Relaxed crystal structures

Sc6FeSb2 (P-62m), relaxed in r2SCAN:
{"group": "P-62m", "cell": {"a": 7.645, "c": 3.948}, "sites": [["Sc", "3f", 0.3914, 0, 0], ["Sc", "3g", 0.7636, 0, 0.5], ["Fe", "1a", 0, 0, 0], ["Sb", "2d", "1/3", "2/3", 0.5]]}

Sc6FeTe2 (P-62m), relaxed in r2SCAN:
{"group": "P-62m", "cell": {"a": 7.711, "c": 3.852}, "sites": [["Sc", "3f", 0.3905, 0, 0], ["Sc", "3g", 0.7645, 0, 0.5], ["Fe", "1a", 0, 0, 0], ["Te", "2d", "1/3", "2/3", 0.5]]}

ScCoSn (Pnma), relaxed in r2SCAN:
{"group": "Pnma", "cell": {"a": 6.895, "b": 4.417, "c": 7.303}, "sites": [["Sc", "4c", 0.0176, 0.25, 0.2228], ["Co", "4c", 0.3485, 0.25, 0.941], ["Sn", "4c", 0.225, 0.25, 0.6035]]}

ScCoAl (Amm2), relaxed in r2SCAN:
{"group": "Amm2", "cell": {"a": 8.352, "b": 5.112, "c": 8.742}, "sites": [["Sc", "4c", 0.1753, 0, 0], ["Sc", "4c", 0.3069, 0, 0.3353], ["Co", "2a", 0, 0, 0.4992], ["Co", "2b", 0.5, 0, 0.8341], ["Co", "4d", 0, 0.2362, 0.2583], ["Al", "4c", 0.2425, 0, 0.6773], ["Al", "4e", 0.5, 0.2456, 0.0785]]}

Sc2Fe3Ir (R-3m), relaxed in r2SCAN:
{"group": "R-3m", "cell": {"a": 4.999, "c": 12.701}, "sites": [["Sc", "6c", 0, 0, 0.3752], ["Fe", "9d", 0.5, 0, 0.5], ["Ir", "3a", 0, 0, 0]]}

Sc2Fe3Co (R-3m), relaxed in r2SCAN:
{"group": "R-3m", "cell": {"a": 4.996, "c": 12.058}, "sites": [["Sc", "6c", 0, 0, 0.3748], ["Fe", "9d", 0.5, 0, 0.5], ["Co", "3a", 0, 0, 0]]}

Sc2Fe3Ir (P63/mmc), relaxed in r2SCAN:
{"group": "P6_3/mmc", "cell": {"a": 4.995, "c": 8.436}, "sites": [["Sc", "4f", "1/3", "2/3", 0.062], ["Fe", "6h", 0.8294, 0.6588, 0.25], ["Ir", "2a", 0, 0, 0]]}

Sc3FeAl3Ge2 (P-62m), relaxed in r2SCAN:
{"group": "P-62m", "cell": {"a": 6.652, "c": 3.991}, "sites": [["Sc", "3f", 0.408, 0, 0], ["Fe", "1a", 0, 0, 0], ["Al", "3g", 0.7685, 0, 0.5], ["Ge", "2d", "1/3", "2/3", 0.5]]}

Sc3NiAl3Ge2 (P-62m), relaxed in r2SCAN:
{"group": "P-62m", "cell": {"a": 6.646, "c": 3.962}, "sites": [["Sc", "3f", 0.4048, 0, 0], ["Ni", "1a", 0, 0, 0], ["Al", "3g", 0.7669, 0, 0.5], ["Ge", "2d", "1/3", "2/3", 0.5]]}

ScCoAl (Cmcm), relaxed in r2SCAN:
{"group": "Cmcm", "cell": {"a": 5.238, "b": 8.656, "c": 8.228}, "sites": [["Sc", "8f", 0, 0.3245, 0.0562], ["Co", "4a", 0, 0, 0], ["Co", "4c", 0, 0.8317, 0.25], ["Al", "8g", 0.2503, 0.0787, 0.25]]}
